Relaxed structures from a DFT study of W on In's site next to interstitial F in InGaZnO4 (P2/m)

They can include metastable forms and reference structures, such as a clean host or a free molecule. Learned potentials proposed many of the starting structures, and made any amorphous part.

A periodic cell (FGa24In23O96WZn24, charge +1, net moment 1 μB), relaxed in r2SCAN:
169
Lattice="-9.5138 3.2959 -8.5977 -2.0024 -9.8877 8.5977 -7.7605 6.5918 8.5977" pbc="T T T"
O -11.465 4.938 -5.439
O -8.618 3.31 -5.327
In -10.524 0.014 -4.298
In -7.635 1.668 -4.324
In -10.512 3.304 -4.298
O -6.668 0.028 -3.305
O -12.419 3.295 -3.286
O -9.587 -1.625 -3.169
O -9.56 1.659 -3.174
Zn -12.452 -0.004 -1.312
Zn -6.702 -0.007 -1.339
Zn -12.457 3.3 -1.315
Zn -6.709 3.293 -1.332
Zn -12.452 6.602 -1.323
Ga -9.56 -1.637 -1.24
Ga -3.816 1.638 -1.225
Ga -9.579 1.653 -1.247
Ga -9.571 4.945 -1.244
Ga -15.31 8.247 -1.228
O -10.463 -3.28 -1.007
O -10.481 0.004 -1.017
O -4.73 -0.021 -1.043
O -10.484 3.303 -1.033
O -7.719 -1.632 -0.884
O -13.461 1.647 -0.902
O -7.725 1.642 -0.91
O -13.481 4.945 -0.928
O -9.532 -4.937 0.92
O -3.777 -1.636 0.928
O -3.8 1.636 0.913
O -9.582 1.656 0.924
O -15.325 4.94 0.911
O -15.301 8.241 0.911
O -12.545 -3.306 1.016
O -6.781 -3.281 1.038
O -9.562 -1.622 0.983
O -1.031 -0.005 1.009
O -9.581 4.931 0.963
O -12.539 6.598 1.012
O -12.541 -0.005 1.078
O -6.803 0.023 1.099
O -12.543 3.306 1.066
O -6.821 3.276 1.091
Ga -7.679 -4.936 1.221
Ga -13.47 -1.66 1.201
Ga -7.707 -1.642 1.24
Ga -13.463 1.649 1.211
Ga -7.736 1.644 1.178
Ga -13.47 4.96 1.199
Zn -10.563 -6.588 1.289
Zn -10.567 -3.293 1.297
Zn -4.807 -3.282 1.325
Ga -1.939 -1.643 1.259
Zn -10.583 0.01 1.302
Zn -4.818 -0.005 1.301
Zn -10.589 3.293 1.308
Zn -16.326 6.604 1.292
O -13.478 -1.675 3.143
O -13.48 4.973 3.142
O -7.702 -4.94 3.169
O -7.707 -1.648 3.197
O -1.959 -1.629 3.193
O -7.891 1.642 3.215
O -13.471 1.654 3.159
O -7.726 4.935 3.19
O -13.462 8.249 3.155
O -10.623 -3.276 3.287
O -4.855 -3.3 3.301
O -4.858 -0.007 3.287
O -16.387 3.284 3.292
O -4.879 3.258 3.261
O -16.388 6.624 3.276
O -10.623 6.578 3.305
O -10.571 0.143 3.367
O -10.575 3.149 3.371
In -15.443 -1.683 4.246
In -6.759 -6.593 4.289
In -3.879 -4.951 4.309
In -9.635 -4.939 4.277
In -12.528 -3.303 4.292
In -6.756 -3.31 4.312
In -9.638 -1.665 4.316
In -3.876 -1.656 4.308
In -12.616 -0.034 4.26
In -6.723 -0.035 4.311
W -9.595 1.643 4.307
In -3.873 1.634 4.29
In -12.622 3.336 4.267
In -6.74 3.309 4.298
In -15.448 4.988 4.26
In -9.645 4.956 4.323
In -12.532 6.603 4.292
In -15.411 1.652 4.356
O -8.664 -6.584 5.299
O -2.903 -6.589 5.332
O -14.43 -3.312 5.293
O -8.665 -3.305 5.319
O -2.906 -3.298 5.318
O -14.533 -0.112 5.279
O -8.644 0.048 5.252
O -8.652 3.238 5.256
O -14.532 3.422 5.297
O -5.823 -8.246 5.433
O -5.81 -4.957 5.437
O -11.561 -4.937 5.416
O -5.796 -1.665 5.443
O -11.592 -1.592 5.388
O -5.827 1.643 5.401
O -17.335 1.653 5.448
O -11.596 4.887 5.397
F -12.883 1.65 5.647
O -10.669 1.64 5.687
Zn -2.933 -6.593 7.308
Zn -8.71 -3.308 7.31
Zn -14.42 0.012 7.254
Zn -8.693 0.007 7.296
Zn -14.429 3.307 7.27
Zn -8.691 3.278 7.294
Zn -8.692 6.587 7.317
Ga -5.822 -4.949 7.375
Ga -5.809 -1.657 7.388
Ga -11.551 -1.645 7.363
Ga -5.82 1.646 7.362
Ga -17.306 1.657 7.387
Ga -11.556 4.933 7.37
O -12.467 -3.29 7.541
O -6.728 -0.004 7.537
Ga -11.51 1.645 7.52
O -6.724 3.299 7.544
O -6.745 -6.6 7.584
O -6.732 -3.302 7.573
O -9.707 -1.634 7.613
O -18.227 0.007 7.573
O -12.433 -0.001 7.592
O -12.439 3.29 7.6
O -9.71 4.917 7.627
O -3.969 -8.242 7.667
O -9.734 -4.964 7.7
O -3.967 -4.936 7.693
O -15.462 -1.636 7.675
O -15.448 1.657 7.659
O -9.621 1.644 7.871
O -5.813 -4.949 9.526
O -11.537 -1.668 9.522
O -5.798 -1.65 9.504
O -8.817 -3.306 9.62
O -14.53 0.009 9.625
O -11.544 1.645 9.57
O -8.783 -0.048 9.69
O -8.779 3.33 9.691
Ga -3.951 -8.246 9.815
Ga -9.73 -4.953 9.842
Ga -15.451 -1.635 9.804
Zn -6.833 -6.605 9.869
Zn -12.578 -3.292 9.917
Zn -6.832 -3.293 9.906
Ga -9.706 -1.662 9.88
Zn -12.563 -0.021 9.923
Zn -6.817 -0.013 9.922
Ga -9.663 1.643 9.871
O -9.732 -1.664 11.81
O -9.706 1.647 11.794
O -6.889 -3.279 11.875
O -12.61 -0.013 11.9
In -8.767 -3.292 12.92
In -11.647 -1.652 12.934
In -8.764 -0.002 12.911
O -10.67 -3.309 13.931
O -7.83 -4.954 14.022
